Relaxed point defects in Ir2Ge3Te3 (R-3)

Each is one defect in a periodic cell, named by the atoms that it adds and removes. Nearby atoms may have rearranged, and its site needn't be the most stable one. Unless it was free, the lattice is the bulk crystal's, which may come from another functional.

One interstitial H atom (Ge24HIr16Te24, charge -1), loosely relaxed in r2SCAN:
65
Lattice="-6.3621 11.0194 0 6.3621 11.0194 0 -6.3621 3.6731 -10.4281" pbc="T T T"
Te -7.682 9.245 -10.389
Te -0.915 11.604 -9.353
Te -9.566 15.476 -9.365
Te -2.237 17.062 -9.346
Ir -9.534 12.829 -9.061
Ir -6.307 7.379 -9.044
Ir -3.206 12.904 -9.026
Ir -6.358 18.386 -8.999
Ge -4.293 8.705 -8.701
Ge -9.42 10.429 -8.678
Ge -5.342 14.006 -8.689
Ge -5.288 5.489 -7.924
Ge -2.071 14.725 -7.928
Ge -5.321 23.927 -7.934
Ge -1.026 9.178 -7.713
Ge -7.412 16.59 -7.72
Ge -4.289 18.389 -7.696
Ge -7.374 8.069 -6.964
Ge -3.298 11.649 -6.959
Ge -8.426 13.394 -6.967
Ir -3.181 9.251 -6.596
Ir -6.406 14.695 -6.6
Ir 0.008 14.718 -6.647
Ir -3.134 20.201 -6.589
Te -3.136 6.601 -6.285
Te 0.922 10.502 -6.306
Te -4.126 16.053 -6.284
Te -5.483 9.014 -5.22
Te -8.563 11.284 -5.219
Te -5.047 12.826 -5.228
Te -1.314 12.945 -5.201
Te 2.198 14.438 -5.186
Te -0.891 16.739 -5.21
H 0.241 7.916 -4.585
Te -0.921 4.265 -4.157
Te -2.291 9.723 -4.143
Te -3.193 19.161 -4.126
Ir 0.007 11.047 -3.885
Ir -3.236 5.557 -3.846
Ir -6.359 11.047 -3.784
Ir -3.187 16.494 -3.835
Ge -3.063 14.098 -3.464
Ge 0.997 17.684 -3.467
Ge 2.052 12.275 -3.421
Ge 0.69 8.743 -3.296
Ge -2.13 7.359 -2.694
Ge -5.336 16.546 -2.706
Ge -1.028 1.836 -2.5
Ge -4.284 11.041 -2.498
Ge -1.05 20.317 -2.433
Ge -0.993 11.711 -1.768
Ge 3.058 15.33 -1.752
Ge -2.071 17.083 -1.752
Ir -0.043 7.313 -1.433
Ir -3.123 12.841 -1.377
Ir 3.203 12.95 -1.37
Ir -0.044 18.374 -1.373
Te 0.926 3.113 -1.06
Te -4.128 8.706 -1.071
Te 3.294 10.304 -1.029
Te 2.195 7.154 -0.026
Te -0.856 9.381 -0.033
Te 0.898 12.68 -0.015
Te -2.194 14.963 -0.018
Te 1.314 16.498 -0.014

One interstitial H atom (Ge48HIr32Te48, charge +1), relaxed in r2SCAN:
129
Lattice="12.7241 -7.3463 5.214 -12.7241 -7.3463 5.214 0 -14.6926 -5.214" pbc="T T T"
Ir 3.167 -16.574 -3.839
Ir -3.221 -16.502 -3.839
Ir 0.044 -10.998 -3.847
Ge 1.026 -16.501 -2.713
Ge -2.084 -14.682 -2.712
Ge 1.043 -12.891 -2.706
Ge -3.286 -17.764 -1.755
Ge 4.291 -16.004 -1.751
Ge -1.006 -10.314 -1.752
Ir -0.002 -14.693 -1.424
Te 0.907 -18.932 -1.068
Te -4.128 -13.356 -1.066
Te 3.207 -11.781 -1.07
Te -5.476 -20.404 -0.009
Te 7.248 -20.405 -0.012
Te -8.564 -18.119 -0.014
Te 4.154 -18.113 -0.012
Te -5.041 -16.572 -0.007
Te 7.673 -16.575 -0.006
Te -1.315 -16.481 0.008
Te 2.206 -14.93 0.008
Te -0.889 -12.654 0.013
Te 0.889 -9.379 -0.012
Te -2.204 -7.099 -0.014
Te 1.314 -5.553 -0.007
Te -9.574 -21.274 1.073
Te 3.161 -21.278 1.076
Te -2.234 -19.69 1.075
Te 10.486 -19.699 1.067
Te -7.275 -14.127 1.071
Te 5.45 -14.124 1.076
Te -3.208 -10.25 1.069
Te 4.122 -8.681 1.067
Te -0.911 -3.111 1.073
Ir 3.184 -23.937 1.383
Ir -3.247 -23.848 1.384
Ir -6.364 -18.362 1.424
Ir 6.361 -18.362 1.424
Ir 0.051 -18.33 1.382
Ir -3.19 -12.896 1.374
Ir 9.539 -12.906 1.368
Ir -9.594 -12.828 1.368
Ir 3.139 -12.823 1.376
Ir -6.318 -7.333 1.374
Ir -0.001 -7.343 1.425
Ir 6.4 -7.333 1.373
Ge -5.383 -22.75 1.744
Ge 2.071 -17.025 1.742
Ge 7.375 -22.746 1.754
Ge -10.66 -17.053 1.751
Ge -3.078 -15.29 1.755
Ge 9.646 -15.3 1.754
Ge 1.008 -11.719 1.756
Ge -4.295 -6.037 1.755
Ge 3.281 -4.279 1.757
H -0.014 -22.026 2.077
Ge 1.07 -24.003 2.546
Ge -2.245 -21.984 2.549
Ge 1.165 -20.126 2.55
Ge -5.332 -12.825 2.501
Ge 7.397 -12.825 2.503
Ge -8.449 -11.013 2.505
Ge 4.278 -11.005 2.503
Ge -5.314 -9.224 2.504
Ge 7.407 -9.223 2.503
Ge -7.417 -20.161 2.707
Ge 5.332 -20.173 2.699
Ge -4.278 -18.355 2.698
Ge 8.444 -18.377 2.713
Ge -7.393 -16.556 2.714
Ge 5.334 -16.551 2.71
Ge -1.044 -9.141 2.714
Ge 2.08 -7.353 2.715
Ge -1.033 -5.543 2.718
Ge -3.313 -25.118 3.454
Ge 4.321 -23.368 3.456
Ge -1.008 -17.633 3.455
Ge -9.65 -14.083 3.461
Ge 3.078 -14.082 3.461
Ge -2.063 -12.328 3.462
Ge 10.657 -12.333 3.464
Ge -7.369 -6.646 3.461
Ge 5.349 -6.64 3.459
Ir 0 -22.04 3.679
Ir -6.409 -22.053 3.841
Ir 6.324 -22.057 3.841
Ir -3.14 -16.551 3.839
Ir 9.587 -16.558 3.835
Ir -9.537 -16.48 3.835
Ir 3.19 -16.481 3.839
Ir -6.366 -11.022 3.79
Ir -0.041 -11.032 3.847
Ir 6.362 -11.022 3.791
Ir -3.174 -5.467 3.846
Ir 3.22 -5.536 3.845
Te -5.454 -15.258 4.143
Te 7.275 -15.257 4.139
Te -10.492 -9.686 4.145
Te -3.152 -8.113 4.15
Te 9.571 -8.112 4.147
Te 0.906 -26.318 4.16
Te -4.164 -20.679 4.166
Te 3.248 -19.112 4.164
Te 2.233 -9.68 4.152
Te -1.314 -23.83 5.199
Te 2.201 -22.284 5.208
Te -0.89 -20.005 5.203
Te 0.887 -16.723 5.203
Te -2.209 -14.44 5.2
Te 1.319 -12.899 5.21
Te -7.682 -12.812 5.222
Te 5.051 -12.817 5.216
Te -4.165 -11.267 5.228
Te 8.567 -11.269 5.23
Te -7.262 -8.987 5.22
Te 5.474 -8.988 5.227
Te -3.21 -17.601 6.281
Te 4.129 -16.028 6.285
Te -0.921 -10.457 6.294
Ir -0.001 -14.69 6.638
Ge 1.005 -19.068 6.967
Ge -4.304 -13.383 6.966
Ge 3.303 -11.644 6.959
Ge -1.051 -16.488 7.925
Ge 2.085 -14.708 7.922
Ge -1.05 -12.893 7.915
Ir -0.047 -18.381 9.051
Ir 3.223 -12.887 9.053
Ir -3.18 -12.813 9.054
